Relaxed structures from a DFT study of Co on Si's site in SiC (P63mc)

They can include metastable forms and reference structures, such as a clean host or a free molecule. Learned potentials proposed many of the starting structures, and made any amorphous part.

A periodic cell (C200CoSi199, charge -2, net moment 3 μB), relaxed in HSE06:
400
Lattice="15.3638 0 0 -7.6819 13.3055 0 0 0 20.1123" pbc="T T T"
Si 0 0.001 0.003
Si 3.072 -0.001 -0.001
Si 6.145 0.001 0
Si 9.219 0.001 0
Si 12.292 -0.001 -0.001
Si -1.536 2.662 0.004
Si 1.535 2.662 0.004
Si 4.609 2.663 -0.001
Si 7.682 2.662 0
Si 10.754 2.663 -0.001
Si -3.072 5.322 0.003
Si 0 5.321 0.004
Si 3.072 5.322 0.003
Si 6.145 5.323 0.002
Si 9.218 5.323 0.002
Si -4.609 7.983 0.002
Si -1.538 7.983 -0.001
Si 1.537 7.983 -0.001
Si 4.609 7.983 0.002
Si 7.682 7.984 0.001
Si -6.146 10.645 0.002
Si -3.074 10.644 0
Si 0 10.644 0
Si 3.073 10.644 0
Si 6.146 10.645 0.002
C 0 0.001 1.884
C 6.145 0 1.883
C 9.218 0 1.883
C -1.538 2.661 1.883
C 1.537 2.661 1.882
C 4.612 2.663 1.878
C 7.682 2.662 1.883
C 10.752 2.663 1.878
C -3.073 5.322 1.884
C 0 5.323 1.882
C 3.072 5.322 1.884
C 6.145 5.323 1.885
C 9.218 5.323 1.885
C -4.609 7.983 1.885
C -1.539 7.985 1.878
C 1.539 7.985 1.878
C 4.609 7.983 1.885
C 7.682 7.984 1.886
C -6.146 10.645 1.885
C -3.073 10.644 1.883
C 0 10.645 1.883
C 3.073 10.644 1.883
C 6.145 10.645 1.885
C -4.609 13.303 1.878
C 4.609 13.303 1.878
Si 0 1.777 2.526
Si 3.076 1.772 2.513
Si 6.145 1.775 2.516
Si 9.219 1.775 2.516
Si 12.288 1.772 2.513
Si -1.535 4.434 2.526
Si 1.534 4.434 2.526
Si 4.607 4.435 2.518
Si 7.682 4.435 2.517
Si 10.757 4.435 2.518
Si -3.071 7.095 2.518
Si 0 7.1 2.513
Si 3.071 7.095 2.518
Si 6.145 7.096 2.518
Si 9.219 7.096 2.518
Si -4.609 9.758 2.517
Si -1.537 9.757 2.516
Si 1.536 9.757 2.516
Si 4.609 9.758 2.517
Si 7.682 9.758 2.518
Si -6.146 12.421 2.518
Si -3.074 12.419 2.516
Si 0 12.419 2.515
Si 3.074 12.419 2.516
Si 6.146 12.421 2.518
C 0 1.775 4.405
C 3.084 1.768 4.383
C 6.148 1.774 4.403
C 9.216 1.774 4.403
C 12.279 1.768 4.383
C -1.536 4.435 4.405
C 1.535 4.435 4.405
C 4.609 4.435 4.406
C 7.682 4.436 4.406
C 10.755 4.435 4.406
C -3.072 7.097 4.406
C 0 7.11 4.383
C 3.072 7.097 4.406
C 6.145 7.096 4.407
C 9.218 7.096 4.407
C -4.61 9.757 4.406
C -1.538 9.76 4.403
C 1.537 9.76 4.403
C 4.609 9.758 4.406
C 7.682 9.758 4.407
C -6.145 12.419 4.406
C -3.072 12.417 4.403
C 0 12.419 4.404
C 3.071 12.417 4.403
C 6.145 12.419 4.406
Si 0 0.011 5.037
Si 3.074 0.005 5.031
Si 6.145 0.001 5.027
Si 9.219 0 5.027
Si 12.289 0.005 5.032
Si 4.606 2.658 5.031
Si 7.682 2.66 5.03
Si 10.758 2.658 5.031
Si -3.064 5.317 5.037
Si 3.063 5.317 5.037
Si 6.142 5.32 5.031
Si 9.221 5.32 5.031
Si -4.606 7.982 5.031
Si -1.532 7.983 5.031
Si 1.531 7.983 5.031
Si 4.605 7.982 5.031
Si 7.682 7.984 5.03
Si -6.145 10.648 5.031
Si -3.072 10.645 5.03
Si 0 10.644 5.027
Si 3.071 10.645 5.03
Si 6.145 10.648 5.031
Si 1.544 2.657 5.054
Si 13.819 2.657 5.054
Si 0 5.332 5.054
C 0 0 6.916
C 6.147 -0.001 6.913
C 9.216 -0.001 6.913
C 1.645 2.599 6.871
C 13.719 2.599 6.871
C 4.633 2.663 6.915
C 7.682 2.662 6.914
C 10.73 2.663 6.915
C -3.073 5.322 6.916
C 3.073 5.322 6.916
C 6.147 5.324 6.915
C 9.217 5.324 6.915
C 0 5.448 6.871
C -1.55 8.003 6.915
C 1.549 8.003 6.915
C 4.611 7.984 6.915
C 7.682 7.984 6.914
C 10.753 7.984 6.915
C -3.074 10.644 6.914
C 0 10.647 6.913
C 3.073 10.644 6.914
C 6.146 10.643 6.915
C 9.217 10.643 6.915
C -4.599 13.284 6.915
C 4.598 13.284 6.915
Si 1.546 0.908 7.53
Si 4.606 0.889 7.537
Si 7.682 0.888 7.539
Si 10.758 0.889 7.537
Si 13.817 0.908 7.53
Co 0 3.548 7.549
Si 3.059 3.529 7.53
Si 6.148 3.546 7.54
Si 9.216 3.546 7.54
Si 12.304 3.529 7.53
Si -1.513 6.207 7.53
Si 1.513 6.207 7.53
Si 4.6 6.204 7.54
Si 7.682 6.209 7.541
Si 10.764 6.204 7.54
Si -3.072 8.874 7.54
Si 0 8.867 7.537
Si 3.072 8.874 7.54
Si 6.145 8.871 7.541
Si 9.219 8.871 7.541
Si -4.606 11.531 7.54
Si -1.537 11.531 7.539
Si 1.537 11.531 7.539
Si 4.605 11.531 7.54
Si 7.682 11.542 7.54
C 1.539 0.888 9.434
C 4.61 0.887 9.434
C 7.682 0.887 9.434
C 10.754 0.887 9.434
C 13.824 0.888 9.434
C 3.073 3.546 9.434
C 6.146 3.548 9.436
C 9.217 3.548 9.436
C 12.29 3.546 9.434
C -1.534 6.211 9.434
C 1.534 6.211 9.434
C 4.609 6.209 9.435
C 7.682 6.21 9.435
C 10.755 6.209 9.435
C -3.073 8.872 9.436
C 0 8.871 9.434
C 3.073 8.872 9.436
C 6.145 8.871 9.435
C 9.218 8.871 9.435
C -4.609 11.531 9.436
C -1.536 11.532 9.434
C 1.536 11.532 9.434
C 4.608 11.531 9.436
C 7.682 11.532 9.435
C 0 3.548 9.578
Si 0 0.012 10.043
Si 3.066 0.007 10.049
Si 12.298 0.007 10.049
Si 4.6 2.664 10.049
Si 10.763 2.664 10.05
Si -3.063 5.316 10.043
Si 3.062 5.317 10.043
Si -1.535 7.974 10.049
Si 1.534 7.974 10.049
Si 6.143 0.002 10.051
Si 9.22 0.002 10.051
Si -1.515 2.674 10.057
Si 1.514 2.674 10.057
Si 7.682 2.663 10.052
Si 0 5.297 10.057
Si 6.142 5.322 10.051
Si 9.221 5.322 10.051
Si -4.607 7.981 10.051
Si 4.607 7.981 10.051
Si 7.682 7.984 10.052
Si -6.147 10.647 10.051
Si -3.074 10.644 10.052
Si 0 10.642 10.051
Si 3.074 10.644 10.052
Si 6.146 10.647 10.051
C 0 0.001 11.941
C 3.075 -0.001 11.943
C 6.146 0 11.942
C 9.218 0 11.942
C 12.288 -0.001 11.943
C 4.611 2.66 11.944
C 7.682 2.661 11.942
C 10.752 2.66 11.944
C -3.072 5.322 11.941
C 3.072 5.322 11.941
C 6.145 5.322 11.942
C 9.218 5.322 11.942
C -4.609 7.983 11.942
C -1.536 7.986 11.944
C 1.536 7.986 11.944
C 4.609 7.983 11.942
C 7.682 7.984 11.942
C -6.146 10.645 11.942
C -3.072 10.645 11.942
C 0 10.645 11.942
C 3.072 10.645 11.942
C 6.145 10.645 11.942
C 1.551 2.653 11.964
C 13.812 2.653 11.964
C 0 5.34 11.964
Si 0 1.78 12.567
Si 3.074 1.774 12.576
Si 6.144 1.775 12.567
Si 9.219 1.775 12.567
Si 12.29 1.774 12.576
Si -1.532 4.433 12.567
Si 1.532 4.433 12.567
Si 4.605 4.434 12.565
Si 7.682 4.435 12.567
Si 10.758 4.434 12.565
Si -3.07 7.094 12.565
Si 0 7.098 12.576
Si 3.07 7.094 12.565
Si 6.144 7.096 12.567
Si 9.219 7.096 12.567
Si -4.609 9.758 12.567
Si -1.537 9.756 12.567
Si 1.536 9.756 12.567
Si 4.609 9.758 12.567
Si 7.682 9.759 12.567
Si -6.147 12.423 12.565
Si -3.074 12.419 12.567
Si 0 12.419 12.567
Si 3.074 12.419 12.567
Si 6.146 12.423 12.565
C 0 1.773 14.467
C 3.078 1.771 14.471
C 6.146 1.774 14.463
C 9.217 1.774 14.463
C 12.285 1.771 14.471
C -1.538 4.436 14.467
C 1.537 4.436 14.467
C 4.609 4.435 14.462
C 7.682 4.435 14.462
C 10.754 4.435 14.462
C -3.073 7.097 14.462
C 0 7.103 14.471
C 3.072 7.097 14.462
C 6.145 7.097 14.462
C 9.218 7.097 14.462
C -4.609 9.758 14.462
C -1.537 9.759 14.463
C 1.536 9.759 14.463
C 4.609 9.758 14.462
C 7.682 9.758 14.462
C -6.145 12.419 14.462
C -3.072 12.418 14.463
C 0 12.419 14.462
C 3.072 12.418 14.463
C 6.145 12.419 14.462
Si 0 0.002 15.082
Si 3.074 0 15.084
Si 6.145 0 15.081
Si 9.218 0 15.081
Si 12.29 0 15.084
Si -1.538 2.661 15.081
Si 1.537 2.661 15.081
Si 4.61 2.661 15.084
Si 7.682 2.661 15.081
Si 10.754 2.661 15.084
Si -3.072 5.322 15.082
Si 0 5.323 15.081
Si 3.071 5.322 15.082
Si 6.144 5.322 15.081
Si 9.219 5.322 15.081
Si -4.608 7.983 15.081
Si -1.537 7.985 15.084
Si 1.536 7.985 15.084
Si 4.608 7.983 15.081
Si 7.682 7.984 15.081
Si -6.146 10.646 15.081
Si -3.073 10.645 15.081
Si 0 10.645 15.081
Si 3.072 10.645 15.081
Si 6.145 10.646 15.081
C 0 -0.001 16.97
C 3.073 -0.001 16.971
C 6.145 0 16.969
C 9.218 0 16.969
C 12.291 -0.001 16.971
C -1.537 2.661 16.97
C 1.537 2.661 16.97
C 4.61 2.662 16.971
C 7.682 2.662 16.968
C 10.753 2.662 16.971
C -3.074 5.323 16.97
C 0 5.323 16.97
C 3.073 5.323 16.97
C 6.146 5.323 16.969
C 9.218 5.323 16.969
C -4.61 7.984 16.969
C -1.538 7.984 16.971
C 1.537 7.984 16.971
C 4.61 7.984 16.969
C 7.682 7.984 16.969
C -6.146 10.644 16.969
C -3.073 10.644 16.969
C 0 10.645 16.969
C 3.073 10.644 16.969
C 6.146 10.644 16.969
Si 1.536 0.888 17.599
Si 4.609 0.887 17.598
Si 7.682 0.888 17.598
Si 10.755 0.887 17.598
Si 13.828 0.888 17.599
Si 0 3.548 17.599
Si 3.072 3.549 17.599
Si 6.146 3.549 17.598
Si 9.218 3.549 17.598
Si 12.291 3.549 17.599
Si -1.537 6.209 17.599
Si 1.536 6.209 17.599
Si 4.609 6.209 17.599
Si 7.682 6.21 17.598
Si 10.755 6.209 17.599
Si -3.074 8.871 17.598
Si 0 8.87 17.598
Si 3.073 8.871 17.598
Si 6.145 8.871 17.598
Si 9.218 8.871 17.598
Si -4.61 11.531 17.598
Si -1.537 11.532 17.598
Si 1.536 11.531 17.598
Si 4.609 11.531 17.598
Si 7.682 11.532 17.599
C 1.536 0.887 19.489
C 4.609 0.887 19.488
C 7.682 0.888 19.489
C 10.754 0.887 19.488
C 13.827 0.887 19.489
C 0 3.548 19.489
C 3.073 3.549 19.489
C 6.146 3.55 19.488
C 9.217 3.55 19.488
C 12.291 3.549 19.489
C -1.537 6.209 19.489
C 1.536 6.209 19.489
C 4.609 6.21 19.49
C 7.682 6.21 19.49
C 10.754 6.21 19.49
C -3.075 8.871 19.488
C 0 8.871 19.488
C 3.074 8.871 19.488
C 6.146 8.87 19.49
C 9.218 8.87 19.49
C -4.61 11.53 19.488
C -1.537 11.531 19.489
C 1.536 11.531 19.489
C 4.609 11.53 19.488
C 7.682 11.531 19.49

A periodic cell (C200CoSi199, net moment 1 μB), relaxed in DD-r2SCAN (15.1% exact exchange):
400
Lattice="15.3472 0 0 -7.6736 13.2911 0 0 0 20.0951" pbc="T T T"
Si 6.138 0 -0.001
Si 9.208 0 -0.001
Si 7.673 2.659 -0.001
Si 6.139 5.317 -0.001
Si 9.207 5.317 -0.001
Si -4.605 7.975 -0.001
Si 4.604 7.975 -0.001
Si 7.673 7.975 -0.001
Si -6.14 10.633 -0.001
Si -3.07 10.633 -0.001
Si -0.001 10.633 -0.001
Si 3.069 10.633 -0.001
Si 6.138 10.633 -0.001
C 3.069 -0.001 1.881
C 6.138 0 1.884
C 9.208 0 1.884
C 12.277 -0.001 1.88
C 1.535 2.658 1.877
C 4.605 2.659 1.881
C 7.673 2.659 1.884
C 10.741 2.659 1.88
C 13.811 2.658 1.876
C -0.001 5.318 1.876
C 3.071 5.318 1.879
C 6.139 5.317 1.883
C 9.207 5.317 1.883
C 12.275 5.318 1.879
C -4.605 7.975 1.883
C -1.537 7.976 1.88
C 1.535 7.976 1.88
C 4.604 7.975 1.883
C 7.673 7.975 1.884
C -6.14 10.633 1.883
C -3.07 10.633 1.884
C -0.001 10.633 1.884
C 3.069 10.633 1.884
C 6.138 10.633 1.883
C 7.673 13.289 1.879
Si -0.001 1.77 2.5
Si 3.07 1.772 2.504
Si 6.138 1.773 2.511
Si 9.208 1.773 2.511
Si 12.275 1.771 2.503
Si -1.538 4.432 2.5
Si 1.536 4.432 2.501
Si 4.604 4.431 2.51
Si 7.673 4.431 2.512
Si 10.742 4.431 2.51
Si -3.07 7.089 2.51
Si -0.001 7.091 2.504
Si 3.069 7.089 2.51
Si 6.138 7.089 2.512
Si 9.208 7.089 2.512
Si -4.605 9.747 2.512
Si -1.535 9.747 2.511
Si 1.534 9.747 2.511
Si 4.604 9.747 2.512
Si 7.673 9.747 2.512
Si -6.14 12.405 2.51
Si -3.07 12.405 2.511
Si -0.001 12.405 2.512
Si 3.069 12.405 2.511
Si 6.138 12.405 2.51
C -0.001 1.769 4.387
C 3.071 1.771 4.391
C 6.137 1.773 4.403
C 9.208 1.773 4.402
C 12.274 1.771 4.39
C -1.538 4.432 4.386
C 1.537 4.432 4.387
C 4.603 4.431 4.401
C 7.673 4.431 4.402
C 10.743 4.431 4.401
C -3.07 7.089 4.401
C -0.001 7.092 4.391
C 3.069 7.088 4.401
C 6.138 7.089 4.402
C 9.208 7.089 4.402
C -4.605 9.747 4.402
C -1.536 9.747 4.402
C 1.534 9.746 4.402
C 4.604 9.747 4.402
C 7.673 9.747 4.402
C -6.14 12.406 4.401
C -3.071 12.406 4.403
C -0.001 12.405 4.403
C 3.069 12.406 4.402
C 6.139 12.406 4.401
Si -0.001 0.002 5.02
Si 3.067 0.003 5.02
Si 6.138 0.001 5.024
Si 9.208 0.001 5.023
Si 12.279 0.003 5.02
Si -1.531 2.661 4.997
Si 1.528 2.662 4.998
Si 4.6 2.659 5.02
Si 7.673 2.659 5.022
Si 10.745 2.659 5.02
Si -3.069 5.316 5.02
Si -0.001 5.311 4.998
Si 3.068 5.316 5.02
Si 6.138 5.317 5.023
Si 9.208 5.317 5.023
Si -4.605 7.975 5.023
Si -1.534 7.972 5.02
Si 1.533 7.972 5.02
Si 4.603 7.975 5.023
Si 7.673 7.975 5.023
Si -6.14 10.633 5.023
Si -3.07 10.633 5.022
Si -0.001 10.633 5.023
Si 3.069 10.633 5.022
Si 6.138 10.633 5.023
C 3.067 0.005 6.906
C 6.137 0.001 6.908
C 9.209 0.001 6.908
C 12.279 0.005 6.906
C 1.555 2.646 6.865
C 13.79 2.646 6.863
C 4.599 2.658 6.906
C 7.673 2.658 6.907
C 10.747 2.658 6.906
C -0.001 5.341 6.864
C 3.073 5.319 6.907
C 6.139 5.317 6.908
C 9.207 5.317 6.908
C 12.273 5.319 6.906
C -4.606 7.975 6.908
C -1.533 7.971 6.906
C 1.531 7.971 6.906
C 4.604 7.975 6.908
C 7.673 7.975 6.908
C -6.14 10.633 6.908
C -3.069 10.634 6.907
C -0.001 10.632 6.908
C 3.068 10.634 6.907
C 6.139 10.633 6.908
C 7.673 13.287 6.907
Si 1.521 0.885 7.547
Si 4.602 0.887 7.539
Si 7.673 0.886 7.537
Si 10.744 0.887 7.538
Si 13.825 0.885 7.546
Si 6.137 3.547 7.539
Si 9.209 3.547 7.538
Si 3.063 3.557 7.547
Si 12.283 3.557 7.545
Si -1.544 6.192 7.546
Si 1.542 6.192 7.546
Si 4.606 6.204 7.538
Si 7.673 6.203 7.537
Si 10.74 6.204 7.537
Si -3.072 8.859 7.538
Si -0.001 8.859 7.538
Si 3.071 8.859 7.538
Si 6.139 8.861 7.537
Si 9.207 8.861 7.537
Si -4.608 11.519 7.539
Si -1.535 11.52 7.537
Si 1.534 11.52 7.537
Si 4.606 11.519 7.538
Si 7.673 11.516 7.538
Co -0.002 3.545 7.561
C 1.534 0.888 9.431
C 4.603 0.887 9.427
C 7.673 0.886 9.426
C 10.743 0.887 9.427
C 13.813 0.888 9.431
C 3.067 3.545 9.431
C 6.138 3.545 9.427
C 9.209 3.545 9.427
C 12.28 3.545 9.431
C -1.534 6.201 9.431
C 1.533 6.201 9.431
C 4.603 6.203 9.427
C 7.673 6.203 9.427
C 10.743 6.202 9.427
C -3.07 8.861 9.427
C 0 8.861 9.427
C 3.069 8.861 9.427
C 6.138 8.861 9.427
C 9.208 8.861 9.427
C -4.605 11.52 9.427
C -1.535 11.519 9.427
C 1.534 11.519 9.426
C 4.604 11.52 9.427
C 7.673 11.52 9.427
C 0.001 3.545 9.515
Si 3.068 0.002 10.05
Si 6.138 0.001 10.048
Si 9.208 0.001 10.048
Si 12.279 0.002 10.049
Si 4.602 2.659 10.05
Si 7.673 2.659 10.048
Si 10.745 2.659 10.049
Si 6.138 5.317 10.049
Si 9.208 5.317 10.048
Si -4.604 7.975 10.049
Si -1.534 7.973 10.049
Si 1.533 7.973 10.049
Si 4.604 7.975 10.049
Si 7.673 7.975 10.048
Si -6.14 10.634 10.049
Si -3.07 10.633 10.048
Si 0 10.633 10.048
Si 3.069 10.633 10.048
Si 6.139 10.634 10.049
Si 0 0.002 10.052
Si -1.525 2.664 10.061
Si 1.525 2.664 10.062
Si -3.068 5.316 10.052
Si 0 5.306 10.062
Si 3.067 5.316 10.052
C 0 0.001 11.935
C 3.07 0 11.934
C 6.139 0 11.932
C 9.208 0 11.932
C 12.277 0 11.933
C 1.543 2.654 11.949
C 4.605 2.658 11.934
C 7.673 2.659 11.931
C 10.742 2.658 11.933
C 13.804 2.654 11.948
C -3.07 5.317 11.935
C 0 5.326 11.949
C 3.069 5.317 11.935
C 6.138 5.317 11.932
C 9.208 5.317 11.932
C -4.604 7.975 11.932
C -1.535 7.976 11.933
C 1.534 7.976 11.933
C 4.604 7.975 11.932
C 7.673 7.975 11.932
C -6.139 10.633 11.932
C -3.07 10.633 11.932
C 0 10.633 11.932
C 3.069 10.633 11.931
C 6.138 10.633 11.932
Si 0 1.774 12.565
Si 3.072 1.771 12.568
Si 6.139 1.773 12.56
Si 9.208 1.773 12.56
Si 12.275 1.771 12.567
Si -1.534 4.43 12.565
Si 1.533 4.43 12.566
Si 4.603 4.43 12.562
Si 7.673 4.431 12.56
Si 10.743 4.43 12.561
Si -3.069 7.089 12.561
Si 0 7.092 12.567
Si 3.068 7.089 12.561
Si 6.138 7.089 12.56
Si 9.208 7.089 12.56
Si -4.605 9.747 12.56
Si -1.535 9.747 12.56
Si 1.535 9.747 12.56
Si 4.604 9.747 12.56
Si 7.673 9.747 12.56
Si -6.139 12.406 12.561
Si -3.07 12.405 12.56
Si 0 12.405 12.56
Si 3.069 12.405 12.56
Si 6.138 12.406 12.561
C 0 1.772 14.455
C 3.072 1.771 14.456
C 6.139 1.772 14.451
C 9.207 1.772 14.45
C 12.274 1.771 14.456
C -1.536 4.431 14.455
C 1.535 4.431 14.455
C 4.604 4.43 14.451
C 7.673 4.431 14.45
C 10.742 4.43 14.451
C -3.07 7.089 14.451
C 0 7.093 14.456
C 3.069 7.089 14.451
C 6.138 7.089 14.45
C 9.208 7.089 14.45
C -4.604 9.747 14.45
C -1.535 9.748 14.451
C 1.534 9.748 14.451
C 4.604 9.747 14.45
C 7.673 9.747 14.45
C -6.139 12.405 14.451
C -3.069 12.405 14.451
C 0 12.405 14.45
C 3.068 12.405 14.45
C 6.138 12.405 14.451
Si 0 0 15.072
Si 3.07 0 15.073
Si 6.139 0 15.071
Si 9.208 0 15.071
Si 12.276 0 15.073
Si 1.535 2.658 15.072
Si 4.605 2.658 15.073
Si 7.673 2.658 15.071
Si 10.741 2.658 15.073
Si 13.811 2.658 15.072
Si -3.07 5.317 15.072
Si 0 5.318 15.072
Si 3.069 5.317 15.072
Si 6.138 5.317 15.071
Si 9.208 5.317 15.071
Si -4.605 7.975 15.071
Si -1.535 7.976 15.073
Si 1.534 7.976 15.073
Si 4.604 7.975 15.071
Si 7.673 7.975 15.071
Si -6.139 10.633 15.071
Si -3.07 10.633 15.071
Si 0 10.634 15.071
Si 3.069 10.633 15.071
Si 6.138 10.633 15.071
C -0.001 -0.001 16.956
C 3.069 -0.001 16.956
C 6.139 0 16.955
C 9.208 0 16.955
C 12.277 -0.001 16.956
C -1.536 2.658 16.956
C 1.535 2.658 16.956
C 4.605 2.659 16.956
C 7.673 2.659 16.955
C 10.741 2.659 16.956
C -3.071 5.317 16.956
C -0.001 5.318 16.956
C 3.07 5.317 16.956
C 6.139 5.317 16.955
C 9.207 5.317 16.955
C -4.605 7.975 16.955
C -1.536 7.976 16.956
C 1.535 7.976 16.956
C 4.604 7.975 16.955
C 7.673 7.975 16.955
C -6.139 10.633 16.955
C -3.07 10.633 16.955
C -0.001 10.634 16.955
C 3.069 10.633 16.955
C 6.138 10.633 16.955
Si 1.534 0.886 17.583
Si 4.604 0.886 17.583
Si 7.673 0.887 17.583
Si 10.742 0.886 17.583
Si 13.812 0.886 17.582
Si -0.001 3.545 17.582
Si 3.07 3.545 17.583
Si 6.139 3.545 17.583
Si 9.207 3.545 17.583
Si 12.277 3.545 17.582
Si -1.536 6.203 17.582
Si 1.535 6.203 17.583
Si 4.604 6.203 17.583
Si 7.673 6.203 17.583
Si 10.742 6.203 17.583
Si -3.071 8.861 17.583
Si -0.001 8.861 17.583
Si 3.07 8.861 17.583
Si 6.139 8.861 17.583
Si 9.208 8.861 17.583
Si -4.605 11.519 17.583
Si -1.535 11.519 17.583
Si 1.534 11.519 17.583
Si 4.604 11.519 17.583
Si 7.673 11.519 17.583
C 1.534 0.886 19.472
C 4.604 0.886 19.473
C 7.673 0.887 19.474
C 10.742 0.886 19.473
C 13.812 0.885 19.472
C -0.001 3.545 19.471
C 3.07 3.545 19.472
C 6.139 3.545 19.473
C 9.207 3.545 19.473
C 12.276 3.545 19.472
C -1.536 6.204 19.472
C 1.535 6.204 19.472
C 4.605 6.204 19.473
C 7.673 6.203 19.474
C 10.741 6.204 19.472
C -3.071 8.862 19.473
C -0.001 8.861 19.473
C 3.07 8.862 19.473
C 6.139 8.861 19.474
C 9.207 8.861 19.474
C -4.605 11.518 19.473
C -1.535 11.519 19.474
C 1.534 11.519 19.474
C 4.604 11.518 19.473
C 7.673 11.518 19.473
Si -0.001 -0.001 20.091
Si 3.069 -0.001 20.092
Si 12.277 -0.001 20.092
Si -1.536 2.658 20.089
Si 1.535 2.658 20.089
Si 4.604 2.659 20.092
Si 10.741 2.659 20.092
Si -3.071 5.318 20.091
Si -0.001 5.317 20.089
Si 3.07 5.318 20.091
Si -1.536 7.976 20.092
Si 1.535 7.976 20.092
